Relaxed structures: amorphous SiO2/HfO2 with an oxide layer of 50% W and 50% Yb

Each slab has the added oxide between SiO2 below and HfO2 above. Learned potentials melted, quenched and relaxed it. DFT then relaxed only its middle, for up to 12 steps.

A slab (Hf24O114Si24W4Yb4), relaxed in r2SCAN:
170
Lattice="10.5 0 0 0 10.5 0 0 0 30" pbc="T T F"
O 0.493 5.216 5.161
O 2.573 7.153 5.349
O 10.473 7.84 5.604
O 10.097 2.412 5.764
Si 1.056 6.641 5.786
O 5.292 7.533 5.868
O 3.752 9.564 5.901
O 7.954 8.522 6.014
Si 0.107 3.94 6.153
O 7.368 5.939 6.228
Si 3.743 7.962 6.201
O 5.491 1.182 6.367
Si 6.806 7.455 6.484
O 10.063 10.273 6.491
O 2.925 1.389 6.64
Si 9.496 8.738 6.556
Si 4.159 0.345 6.793
O 8.011 1.134 6.901
Si 9.605 1.288 6.872
O 1.523 3.655 6.857
O 6.892 3.44 7.021
O 9.396 4.462 7.09
Si 6.64 1.864 7.298
Si 7.82 4.749 7.254
O 1.114 6.364 7.378
Si 2.595 2.684 7.53
O 3.906 3.559 7.849
O 3.295 7.754 7.765
O 6.683 7.696 8.096
O 9.544 8.254 8.117
O 5.128 5.672 8.317
O 4.412 10.347 8.329
O 10.08 1.79 8.367
Si 2.109 6.927 8.51
O 7.615 5.301 8.772
O 6.284 1.548 8.864
O 2.072 2.208 8.966
Si 4.027 4.717 8.97
Si 6.416 6.373 8.98
O 2.716 5.622 9.257
Si 5.263 0.495 9.544
O 1.214 7.779 9.549
Si 0.602 2.085 9.609
Si 10.1 8.033 9.618
O 4.498 4.041 10.335
O 5.978 9.845 10.414
O 4.348 1.369 10.528
O 0.121 3.349 10.497
O 6.049 6.723 10.499
O 9.342 6.898 10.486
O 9.879 9.377 10.477
O 0.793 0.943 10.742
Si 4.326 2.773 11.311
Si 0.121 10.271 11.573
O 2.821 2.805 11.942
Si 6.021 9.761 12.045
Si 10.167 3.547 12.053
Si 9.172 6.444 12.055
Si 6.281 6.742 12.105
O 8.882 2.587 12.309
O 10.049 5.121 12.278
O 7.667 5.927 12.363
O 6.991 0.47 12.536
O 5.361 2.918 12.496
O 6.601 8.306 12.485
O 9.509 0.226 12.691
O 1.118 9.57 12.655
O 4.561 9.896 12.678
O 5.183 5.999 12.994
Si 8.232 1.315 13.148
O 9.563 7.605 13.096
O 0.709 3.176 13.264
Si 2.261 2.82 13.432
Yb 2.931 9.876 13.81
Yb 5.525 4.217 14.035
O 7.33 2.466 14.176
Yb 10.045 9.172 14.206
O 2.247 1.399 14.273
O 3.301 3.601 14.477
O 8.444 0.512 14.763
O 1.663 8.574 15.186
O 3.958 0.17 15.543
O 6.401 5.659 15.74
W 7.104 1.521 15.812
O 5.516 2.459 15.881
Hf 3.376 2.081 15.981
O 5.168 8.203 16.016
O 10.133 7.274 16.255
O 6.553 10.477 16.623
O 0.008 9.912 16.726
W 6.062 6.937 16.91
W 0.925 8.255 16.855
O 8.263 2.188 17.035
O 1.605 2.117 17.095
Hf 4.575 9.906 17.249
O 3.608 3.939 17.253
O 2.098 6.459 17.472
Hf 10.315 1.403 17.557
O 2.73 9.09 17.628
O 7.574 7.59 17.674
O 3.896 1.24 17.851
O 4.822 6.212 18.038
W 3.064 5.215 18.342
O 9.901 3.025 18.723
O 5.442 8.675 18.733
O 8.992 0.551 18.909
O 0.573 8.061 18.854
Yb 7.56 9.408 19.002
O 0.994 0.555 19.091
O 6.689 3.913 19.068
O 1.766 4.084 19.12
O 6.487 0.808 19.152
Hf 2.513 2.022 19.254
Hf 7.873 2.383 19.349
Hf 2.228 9.182 19.595
O 3.886 5.292 20.02
O 3.394 0.203 20.111
O 9.277 5.646 20.188
O 4.135 2.581 20.29
O 3.301 7.828 20.409
Hf 0.027 4.061 20.506
Hf 5.471 4.143 20.573
Hf 10.19 7.307 20.625
Hf 5.183 7.594 20.551
O 9.028 9.08 20.559
Hf 10.124 0.448 20.682
Hf 5.211 0.8 20.658
O 9.136 2.296 20.939
O 1.259 2.282 21.009
O 6.502 2.369 21.146
O 1.082 5.855 21.12
O 6.266 5.97 21.081
O 6.176 9.347 21.053
O 1.009 9.375 21.164
O 5.193 0.6 22.735
O 10.444 0.597 22.73
O 5.194 4.104 22.737
O 10.445 4.099 22.727
O 5.193 7.6 22.737
O 10.442 7.598 22.727
O 2.473 0.597 22.934
O 7.723 0.596 22.921
O 2.475 4.095 22.931
O 7.724 4.097 22.922
O 2.474 7.598 22.932
O 7.72 7.594 22.929
Hf 1.361 2.346 23.216
Hf 6.609 2.346 23.212
Hf 1.361 5.846 23.212
Hf 6.606 5.844 23.22
Hf 1.36 9.346 23.215
Hf 6.608 9.346 23.214
Hf 3.948 0.597 24.322
Hf 9.194 0.594 24.313
Hf 3.946 4.096 24.323
Hf 9.197 4.094 24.311
Hf 3.946 7.597 24.324
Hf 9.197 7.593 24.313
O 2.801 2.347 24.748
O 5.244 2.35 24.689
O 8.05 2.344 24.735
O 10.492 2.349 24.687
O 2.8 5.847 24.743
O 5.243 5.847 24.698
O 8.051 5.842 24.741
O 10.492 5.844 24.684
O 2.802 9.347 24.747
O 5.245 9.349 24.693
O 8.052 9.347 24.736
O 10.493 9.343 24.687

A slab (Hf24O114Si24W4Yb4), relaxed in r2SCAN:
170
Lattice="10.5 0 0 0 10.5 0 0 0 30" pbc="T T F"
O 1.396 0.926 5.244
O 4.021 1.155 5.285
O 2.792 8.955 5.29
O 6.609 2.054 5.439
O 0.823 3.657 5.549
Si 2.76 0.124 5.704
O 9.337 1.757 5.691
O 4.261 6.503 5.741
O 4.731 3.863 5.814
Si 0.438 2.083 5.934
Si 5.057 2.26 5.972
O 1.676 6.366 6.138
Si 2.963 7.455 6.121
Si 7.914 2.068 6.444
O 9.622 5.495 6.35
Si 0.707 5.04 6.488
Si 5.08 5.308 6.539
O 6.716 5.609 6.552
O 8.079 3.522 7.148
Si 8.201 5.135 7.121
O 2.84 0.066 7.323
O 0.707 1.94 7.516
O 7.493 1.018 7.635
O 5.08 1.998 7.585
O 3.342 8.028 7.598
O 5.368 9.921 7.898
O 1.086 4.467 8
O 4.499 5.243 8.068
Si 3.788 9.513 8.091
Si 6.01 0.874 8.314
O 8.447 5.785 8.578
Si 0.792 3.009 8.719
O 9.801 3.014 9.309
Si 4.183 5.764 9.566
O 3.525 9.644 9.678
O 5.927 1.132 9.926
O 1.765 2.523 9.946
O 2.611 5.66 9.961
O 4.508 7.285 10.014
Si 8.903 5.752 10.123
O 0.009 5.854 10.238
O 5.227 4.837 10.376
Si 9.221 2.943 10.804
Si 4.203 8.668 10.777
O 8.153 1.779 10.941
Si 1.418 6.276 10.895
O 8.086 6.938 10.856
O 1.337 7.918 10.937
O 8.513 4.392 10.966
Si 6.614 1.611 11.336
O 5.649 9.067 11.314
Si 1.424 1.966 11.468
O 1.553 0.33 11.56
O 10.424 2.513 11.798
Si 5.555 4.544 11.924
O 6.047 2.994 11.964
Si 1.678 9.196 11.972
O 3.283 8.861 12.108
O 1.658 5.491 12.329
Si 7.725 6.777 12.442
O 6.609 0.514 12.546
O 2.305 2.794 12.603
O 6.514 5.688 12.58
O 4.163 4.703 12.704
Si 6.228 9.459 12.752
O 7.358 8.311 13.012
Si 2.631 4.389 13.067
O 9.025 6.423 13.276
O 0.853 8.946 13.287
O 5.236 9.405 14.064
Yb 9.848 8.022 14.312
O 7.727 2.806 14.708
O 2.567 4.396 14.678
O 8.92 10.029 14.731
O 4.426 2.16 14.931
O 0.181 2.762 15.196
O 3.437 7.431 15.235
O 2.712 10.43 15.231
Yb 2.373 2.271 15.347
W 3.936 9.143 15.384
W 9.098 3.418 15.703
O 8.894 5.171 15.818
Hf 5.955 2.623 15.858
O 5.792 4.607 16.03
O 7.378 8.121 16.007
O 0.02 7.302 16.097
W 7.951 9.824 16.192
O 6.831 0.738 16.311
Yb 3.713 5.493 16.382
Yb 7.138 6.091 16.945
O 4.865 9.364 16.871
O 2.547 3.148 17.214
Si 1.03 7.198 17.311
O 8.656 2.923 17.373
O 5.262 6.824 17.418
O 1.99 8.527 17.407
O 1.914 5.838 17.471
O 9.175 9.74 17.473
O 5.323 2.719 17.828
O 7.55 7.32 18.767
O 0.215 7.394 18.808
Hf 5.417 8.304 18.752
O 7.112 4.769 18.943
O 0.247 2.291 18.976
Hf 1.839 3.636 18.956
O 3.973 4.574 19.129
O 0.086 4.739 19.122
O 3.632 7.396 19.173
O 7.155 9.794 19.158
O 3.861 9.869 19.207
W 5.606 3.542 19.397
Hf 2.114 8.765 19.408
Hf 9.03 8.777 19.365
O 0.331 9.903 19.4
Hf 9.063 3.33 19.464
O 7.193 2.39 19.616
O 2.297 2.014 20.23
Hf 0.473 0.976 20.561
O 4.952 2.331 20.566
Hf 0.272 6.122 20.595
Hf 3.739 6.091 20.622
Hf 7.33 6.176 20.567
O 5.625 7.265 20.565
Hf 7.337 0.644 20.66
Hf 3.8 0.679 20.687
O 9.074 7.276 20.803
O 9.178 1.893 20.861
O 2.041 4.779 20.937
O 1.909 7.302 20.86
O 8.936 4.718 21.052
O 5.639 4.779 21.058
O 8.919 9.918 21.081
O 2.101 10.093 21.149
O 5.579 10.254 21.195
O 0.295 0.699 22.741
O 3.805 0.699 22.743
O 7.295 0.7 22.743
O 3.803 5.948 22.742
O 7.297 5.95 22.742
O 0.299 5.95 22.74
O 0.299 3.419 22.93
O 3.801 3.418 22.932
O 7.303 3.419 22.933
O 0.295 8.67 22.944
O 3.799 8.67 22.941
O 7.293 8.668 22.942
Hf 2.051 4.533 23.218
Hf 5.551 4.536 23.218
Hf 9.051 4.534 23.22
Hf 2.047 9.781 23.225
Hf 5.547 9.786 23.23
Hf 9.043 9.782 23.227
Hf 0.297 1.946 24.324
Hf 3.799 1.947 24.325
Hf 7.299 1.948 24.327
Hf 0.296 7.193 24.33
Hf 3.797 7.194 24.33
Hf 7.294 7.194 24.331
O 2.047 0.647 24.697
O 9.044 0.648 24.7
O 5.548 0.651 24.706
O 2.048 3.089 24.743
O 5.55 3.094 24.745
O 9.052 3.092 24.749
O 2.047 5.894 24.696
O 5.548 5.896 24.7
O 9.047 5.896 24.698
O 2.047 8.337 24.753
O 5.544 8.341 24.759
O 9.043 8.338 24.754

A slab (Hf24O114Si24W4Yb4), relaxed in r2SCAN:
170
Lattice="10.5 0 0 0 10.5 0 0 0 30" pbc="T T F"
O 1.267 0.123 5.292
O 0.49 7.967 5.397
O 6.557 0.323 5.487
O 2.345 2.781 5.464
O 9.202 10.196 5.533
O 3.813 0.568 5.604
O 9.549 5.747 5.785
Si 2.338 1.19 5.922
O 1.743 5.409 5.95
O 5.148 8.707 5.893
Si 0.176 9.542 5.865
O 7.135 4.186 6.111
Si 5.132 10.328 6.15
O 4.388 4.452 6.178
Si 0.481 6.482 6.183
O 7.004 6.656 6.206
Si 2.765 4.144 6.32
Si 7.849 10.387 6.418
Si 8.097 5.47 6.486
Si 6.256 7.944 6.825
Si 5.749 4.013 7.001
O 7.51 8.94 7.089
O 1.971 1.234 7.505
O 0.181 9.492 7.479
O 5.652 2.505 7.555
O 7.8 0.941 7.679
O 5.297 0.058 7.775
O 0.517 6.892 7.757
O 2.685 3.723 7.89
O 8.501 5.274 8.061
O 5.387 7.601 8.155
Si 6.307 1.23 8.327
O 5.978 4.854 8.392
Si 0.326 8.301 8.547
Si 2.272 2.344 8.635
Si 7.364 5.1 9.203
O 0.897 2.668 9.478
O 1.692 8.475 9.458
O 3.311 1.693 9.649
O 9.59 8.252 9.572
Si 5.704 7.406 9.75
O 6.231 1.303 9.931
O 7.025 6.456 10.031
O 7.842 3.931 10.157
O 4.321 6.747 10.239
O 6.066 8.668 10.711
Si 2.049 8.743 11.014
Si 3.044 1.125 11.149
Si 0.521 2.646 11.062
Si 9.51 8.492 11.167
O 3.033 10.004 11.177
O 9.465 2.357 11.39
Si 5.891 1.48 11.525
O 8.392 9.599 11.463
O 1.569 1.546 11.679
Si 8.198 3.378 11.653
O 0.544 8.941 11.699
O 0.831 4.046 11.809
Si 3.958 6.446 11.794
O 4.33 1.749 11.887
O 3.183 5.04 11.88
O 2.655 7.559 11.986
Si 6.88 9.27 12.009
O 6.859 2.593 12.123
O 9.268 7.209 12.094
O 6.176 0.149 12.371
O 8.4 4.535 12.704
O 5.28 6.437 12.665
Si 1.995 4.503 12.823
Yb 7.392 6.3 13.18
O 6.93 8.445 13.401
Yb 0.443 7.411 13.52
O 2.581 3.239 13.667
O 1.482 5.604 13.885
O 0.395 9.25 14.588
O 9.323 6.574 14.664
O 8.351 10.307 14.704
Si 3.438 3.429 15.012
O 4.539 2.252 15.15
O 3.995 4.946 15.18
O 4.506 10.021 15.215
O 7.038 5.66 15.304
O 2.343 7.704 15.406
Yb 6.52 9.291 15.504
W 9.895 10.4 15.538
O 10.35 1.689 15.633
O 5.131 7.714 15.987
O 10.496 4.716 16.084
W 8.771 5.519 16.122
Yb 2.007 5.688 16.189
W 3.419 8.961 16.186
O 2.351 3.426 16.266
O 6.709 0.809 16.477
Hf 5.321 5.797 16.587
O 2.139 10.204 16.553
W 5.36 1.978 16.839
Hf 0.582 2.911 16.998
O 5.481 3.753 17.052
O 8.183 4.056 17.123
O 9.513 9.888 17.168
O 8.776 6.794 17.325
O 3.618 6.178 17.511
O 4.001 1.262 17.706
O 6.906 8.954 17.823
O 3.716 8.861 18.031
O 1.265 1.691 18.432
O 1.3 5.82 18.38
O 6.337 5.916 18.396
O 6.418 1.996 18.628
O 10.225 3.745 18.596
Hf 2.41 0.073 18.785
Hf 7.523 0.11 18.834
O 1.345 8.798 18.832
Hf 2.662 7.174 19.018
O 8.961 1.551 19.144
Hf 8.102 3.365 19.12
Hf 7.672 7.463 19.063
O 8.686 9.229 19.722
O 9.445 6.816 19.859
O 4.298 3.684 19.957
O 3.691 0.584 20.141
Hf 0.249 5.237 20.122
Hf 0.195 2.141 20.225
Hf 5.352 5.363 20.239
Hf 5.108 1.934 20.314
O 3.981 6.718 20.296
Hf 0.007 8.653 20.297
O 0.971 0.15 20.519
O 6.635 0.355 20.553
O 6.75 3.689 20.607
O 1.44 3.633 20.69
O 9.312 3.734 20.693
O 6.771 6.954 20.695
O 1.337 7.052 20.7
O 0.232 1.884 22.32
O 5.478 1.89 22.325
O 0.223 5.388 22.324
O 5.475 5.384 22.31
O 0.225 8.879 22.326
O 5.478 8.88 22.319
O 2.756 1.882 22.519
O 8.004 1.887 22.513
O 2.749 5.384 22.512
O 8.002 5.387 22.523
O 2.753 8.882 22.513
O 8.003 8.887 22.526
Hf 1.64 0.132 22.805
Hf 6.891 0.136 22.809
Hf 1.639 3.633 22.803
Hf 6.888 3.637 22.804
Hf 1.635 7.133 22.807
Hf 6.89 7.136 22.804
Hf 4.224 1.884 23.908
Hf 9.475 1.886 23.902
Hf 4.226 5.383 23.895
Hf 9.473 5.385 23.911
Hf 4.224 8.881 23.901
Hf 9.476 8.885 23.913
O 0.269 0.135 24.276
O 3.077 0.132 24.332
O 5.517 0.133 24.276
O 8.329 0.142 24.337
O 0.268 3.637 24.275
O 3.077 3.635 24.329
O 5.518 3.64 24.276
O 8.326 3.634 24.332
O 0.267 7.136 24.285
O 3.077 7.133 24.328
O 5.517 7.13 24.271
O 8.325 7.136 24.338

A slab (Hf24O114Si24W4Yb4), relaxed in r2SCAN:
170
Lattice="10.5 0 0 0 10.5 0 0 0 30" pbc="T T F"
O 7.506 3.908 5.157
O 5.923 6.235 5.347
O 10.264 2.8 5.435
Si 8.931 3.667 5.944
Si 6.281 4.722 5.919
O 4.933 3.802 5.991
O 3.517 6.931 5.976
O 5.306 8.948 5.989
O 1.143 0.468 6.065
O 2.437 2.69 6.072
Si 5.055 7.336 6.213
O 4.754 1.205 6.283
O 9.44 5.187 6.254
Si 0.943 2.064 6.35
O 1.452 8.335 6.471
Si 3.985 2.627 6.62
O 1.377 5.684 6.796
Si 4.836 10.209 6.948
Si 2.263 7.018 6.979
Si 1.723 9.815 7.05
O 8.547 2.899 7.327
O 6.855 5.044 7.408
O 3.308 9.922 7.375
Si 10.419 5.594 7.475
O 5.298 7.05 7.8
O 0.447 2.175 7.92
O 3.798 2.827 8.224
O 10.167 6.987 8.251
O 5.816 10.239 8.254
Si 6.586 6.3 8.392
Si 9.658 3 8.505
O 7.691 7.498 8.457
O 1.031 9.946 8.472
O 2.628 7.058 8.56
O 10.247 4.505 8.657
Si 9.089 7.528 9.297
O 8.914 2.361 9.752
Si 3.567 2.478 9.787
Si 5.138 10.171 9.777
O 6.522 5.731 9.936
O 9.637 8.914 9.913
O 4.214 1.004 10.005
Si 3.067 7.67 9.997
O 4.25 8.8 9.953
Si 0.659 9.507 9.983
O 2.006 2.392 10.276
O 8.992 6.424 10.466
O 4.212 3.741 10.6
O 1.72 8.408 10.552
O 3.499 6.38 10.9
O 6.309 10.199 10.884
O 0.674 0.257 11.012
Si 7.706 5.671 11.073
Si 8.697 2.684 11.324
Si 1.075 1.754 11.451
O 8.088 4.172 11.5
Si 3.823 4.955 11.613
O 10.236 2.599 11.851
O 7.677 1.662 11.992
Si 6.541 0.52 12.29
O 7.389 6.534 12.412
O 2.533 4.452 12.477
O 5.067 5.146 12.674
O 5.157 1.071 12.867
O 1.916 1.871 12.857
O 7.214 10.028 13.39
Si 2.17 3.346 13.602
O 9.751 6.085 13.647
W 8.214 6.841 14.099
Si 5.073 5.795 14.16
O 3.641 6.554 14.239
Yb 3.904 0.765 14.487
O 2.931 9.181 14.494
O 1.02 3.888 14.62
O 6.246 6.868 14.603
O 8.664 8.499 14.564
O 3.308 2.916 14.654
O 5.407 4.657 15.298
W 7.201 9.829 15.31
O 5.422 9.961 15.344
W 3.066 7.777 15.601
Yb 10.492 5.462 15.656
O 7.87 0.81 15.835
O 8.341 6.058 15.795
O 1.476 7.006 15.923
O 5.322 1.892 15.969
O 2.266 0.96 16.171
Yb 2.007 3.03 16.505
O 4.413 7.049 16.593
W 5.483 3.426 16.747
O 7.279 8.743 16.887
O 7.197 3.912 17.111
Yb 6.421 6.749 17.055
O 3.187 9.148 17.089
O 3.76 4.059 17.222
O 0.371 4.174 17.213
O 0.542 9.725 17.348
Si 2.015 10.309 17.252
O 5.456 2.84 18.688
O 2.463 0.286 18.774
O 2.016 2.824 18.839
O 5.741 5.389 18.793
O 5.614 7.966 18.823
O 8.96 7.978 18.899
O 9.072 2.799 19.007
O 8.98 5.295 18.983
O 5.558 10.483 18.99
O 8.933 0.009 19.057
O 2.065 5.341 19.126
Hf 0.242 4.025 19.246
Hf 7.404 3.963 19.236
O 1.98 8.277 19.198
Hf 0.06 9.156 19.233
Hf 7.289 9.248 19.239
Hf 3.67 4.034 19.317
Hf 3.879 9.154 19.253
Hf 5.522 1.323 20.471
Hf 2.046 1.399 20.465
Hf 9.045 1.399 20.477
Hf 5.589 6.602 20.472
Hf 8.999 6.622 20.494
Hf 1.984 6.75 20.521
O 3.797 2.491 20.648
O 7.202 2.47 20.609
O 0.345 2.497 20.698
O 3.875 7.712 20.673
O 7.263 7.785 20.713
O 0.178 7.736 20.759
O 0.38 10.485 20.811
O 0.235 5.243 20.93
O 3.946 5.21 20.923
O 7.268 5.202 20.921
O 3.782 10.435 20.917
O 7.24 10.473 20.946
O 2.045 1.12 22.591
O 5.546 1.124 22.591
O 9.046 1.119 22.592
O 2.044 6.368 22.575
O 5.542 6.372 22.574
O 9.048 6.368 22.578
O 2.045 3.838 22.775
O 5.547 3.843 22.778
O 9.049 3.838 22.773
O 2.044 9.093 22.782
O 5.546 9.097 22.785
O 9.044 9.093 22.782
Hf 0.297 4.955 23.057
Hf 3.795 4.954 23.056
Hf 7.299 4.955 23.054
Hf 0.295 10.207 23.074
Hf 3.795 10.207 23.073
Hf 7.296 10.209 23.075
Hf 2.046 2.37 24.173
Hf 5.547 2.372 24.173
Hf 9.048 2.373 24.172
Hf 2.044 7.614 24.164
Hf 5.545 7.615 24.164
Hf 9.045 7.616 24.165
O 0.299 1.073 24.549
O 3.797 1.073 24.548
O 7.297 1.075 24.55
O 0.298 6.319 24.534
O 3.794 6.318 24.532
O 7.294 6.32 24.528
O 0.296 3.517 24.591
O 3.795 3.516 24.589
O 7.299 3.517 24.588
O 0.293 8.761 24.595
O 3.793 8.759 24.593
O 7.296 8.761 24.597

A slab (Hf24O114Si24W4Yb4), relaxed in r2SCAN:
170
Lattice="10.5 0 0 0 10.5 0 0 0 30" pbc="T T F"
O 0.204 5.249 5.322
O 2.096 7.242 5.455
O 9.776 2.42 5.577
O 7.091 1.838 5.722
O 10 7.893 5.678
O 7.37 8.236 5.66
O 4.869 7.239 5.791
O 8.949 10.359 5.786
Si 0.604 6.722 5.943
Si 8.625 1.405 6.209
Si 10.411 3.842 6.159
O 4.255 3.054 6.327
Si 3.409 7.758 6.3
Si 8.78 8.806 6.259
O 3.461 9.398 6.324
Si 6.324 7.329 6.513
Si 5.748 2.313 6.61
O 1.421 3.504 6.742
O 7.015 5.874 6.702
O 5.224 0.851 7.131
O 9.135 4.276 7.072
Si 2.862 2.906 7.249
O 2.651 1.291 7.318
Si 3.783 0.12 7.356
O 6.499 3.457 7.482
Si 7.624 4.631 7.526
O 0.657 6.54 7.56
O 3.221 7.095 7.778
O 8.755 1.414 7.852
O 8.639 8.682 7.907
O 6.136 8.044 7.976
Si 1.826 6.92 8.601
O 3.176 3.6 8.707
O 3.758 9.966 8.817
Si 7.291 8.768 8.867
O 7.843 4.937 9.09
O 1.544 8.427 9.136
O 7.026 10.352 9.114
Si 8.072 1.129 9.276
O 1.912 5.915 9.827
Si 2.545 9.494 9.82
O 7.265 2.373 9.957
O 5.401 4.256 9.991
Si 3.997 3.423 10.146
Si 6.987 4.008 10.125
O 9.37 0.892 10.183
O 1.477 0.128 10.306
O 7.605 8.176 10.361
O 4.376 1.941 10.678
O 0.261 3.817 10.827
Si 0.045 0.223 11.043
O 3.301 8.822 11.089
O 3.093 4.154 11.289
W 1.361 4.986 11.412
O 9.791 9.299 11.447
O 7.505 4.468 11.574
Si 8.149 9.011 11.662
O 0.287 6.419 11.889
O 7.173 10.242 11.991
Yb 5.552 1.069 12.149
O 0.286 1.062 12.386
Si 3.07 8.606 12.689
Si 7.639 3.698 12.979
O 9.139 3.01 13.056
O 8.354 8.253 13.115
O 6.464 2.631 13.151
O 1.656 9.147 13.18
O 4.352 9.639 13.222
O 1.481 4.642 13.319
O 3.341 7.157 13.312
Yb 0.02 7.884 13.338
Si 9.982 1.68 13.622
O 7.952 4.856 14.094
O 8.912 0.62 14.207
Hf 10.245 4.378 14.514
Si 5.138 9.294 14.595
O 0.381 2.452 14.671
O 6.285 8.166 14.665
O 6.05 0.194 14.79
Yb 2.809 5.673 14.814
Hf 8.041 9.512 14.796
O 0.12 6.479 14.971
Yb 6.572 6.036 15.19
O 4.756 5.346 15.351
O 9.644 8.748 15.517
O 4.189 9.125 15.861
O 1.349 4.567 16.088
O 9.389 4.097 16.31
O 2.351 7.205 16.345
O 4.381 1.377 16.46
W 6.022 0.961 16.673
Hf 0.277 7.709 16.828
O 7.264 9.874 16.782
Si 3.092 8.533 16.865
O 6.928 2.463 17.003
O 2.21 2.394 17.107
O 1.799 9.503 17.093
Si 0.147 4.61 17.152
O 7.369 6.134 17.22
O 10.335 6.038 17.814
O 9.18 8.369 18.271
O 3.777 8.501 18.359
O 0.445 3.711 18.541
O 5.876 0.579 18.566
W 1.877 2.353 18.759
O 5.902 4.458 18.843
Hf 7.616 9.452 18.839
O 0.691 0.806 18.857
O 8.378 0.89 18.864
O 8.349 4.288 18.949
O 6.392 7.702 18.945
O 1.111 7.929 18.913
W 7.175 5.895 18.963
Hf 7.301 2.577 19.149
O 3.18 0.975 19.22
Hf 2.046 9.657 19.194
O 3.1 3.496 19.562
O 8.587 6.343 20.11
O 3.574 6.23 20.185
Hf 4.698 7.834 20.202
Hf 10.1 7.8 20.166
Hf 4.779 0.58 20.346
Hf 9.966 4.317 20.314
Hf 9.792 0.812 20.355
Hf 4.521 4.574 20.354
O 8.794 9.488 20.499
O 5.819 2.446 20.625
O 8.685 2.579 20.643
O 3.529 9.449 20.648
O 0.736 2.598 20.749
O 6.089 9.58 20.682
O 0.532 5.97 20.797
O 6.056 6.045 20.754
O 0.762 9.62 20.793
O 4.831 0.799 22.397
O 10.082 0.8 22.396
O 4.831 4.299 22.399
O 10.081 4.298 22.393
O 4.831 7.798 22.395
O 10.08 7.805 22.395
O 2.11 0.803 22.59
O 7.36 0.797 22.596
O 2.11 4.302 22.592
O 7.358 4.296 22.592
O 2.109 7.804 22.587
O 7.359 7.8 22.594
Hf 6.244 2.546 22.882
Hf 0.995 2.553 22.878
Hf 6.245 6.048 22.881
Hf 0.995 6.054 22.876
Hf 6.244 9.549 22.881
Hf 0.992 9.554 22.877
Hf 3.578 0.8 23.982
Hf 8.832 0.798 23.984
Hf 3.581 4.301 23.983
Hf 8.832 4.298 23.979
Hf 3.579 7.802 23.979
Hf 8.831 7.801 23.982
O 10.127 6.053 24.349
O 4.87 9.549 24.349
O 4.875 2.549 24.355
O 7.685 2.549 24.409
O 2.433 2.553 24.407
O 10.127 2.552 24.352
O 7.687 6.048 24.404
O 2.435 6.054 24.403
O 4.877 6.053 24.355
O 7.68 9.55 24.414
O 2.428 9.553 24.406
O 10.123 9.554 24.351
